Relaxed crystal structures

Cs2TiAs2 (Ibam), relaxed in r2SCAN+rVV10:
{"group": "Ibam", "cell": {"a": 7.715, "b": 14.393, "c": 6.607}, "sites": [["Cs", "8j", 0.1455, 0.346, 0], ["Ti", "4a", 0, 0, 0.25], ["As", "8j", 0.1678, 0.0915, 0]]}

Rb2HfAs2 (Ibam), relaxed in r2SCAN+rVV10:
{"group": "Ibam", "cell": {"a": 7.612, "b": 13.836, "c": 6.766}, "sites": [["Rb", "8j", 0.1403, 0.3471, 0], ["Hf", "4a", 0, 0, 0.25], ["As", "8j", 0.1857, 0.0986, 0]]}

Rb2ZrAs2 (I-42d), relaxed in r2SCAN+rVV10:
{"group": "I-42d", "cell": {"a": 7.338, "c": 12.652}, "sites": [["Rb", "8d", 0.6036, 0.25, 0.125], ["Zr", "4a", 0, 0, 0], ["As", "8d", 0.1302, 0.25, 0.125]]}

Rb2ZrAs2 (P-3m1), relaxed in r2SCAN+rVV10:
{"group": "P-3m1", "cell": {"a": 4.07, "c": 12.47}, "sites": [["Rb", "2d", "1/3", "2/3", 0.6992], ["Zr", "1a", 0, 0, 0], ["As", "2d", "1/3", "2/3", 0.1173]]}
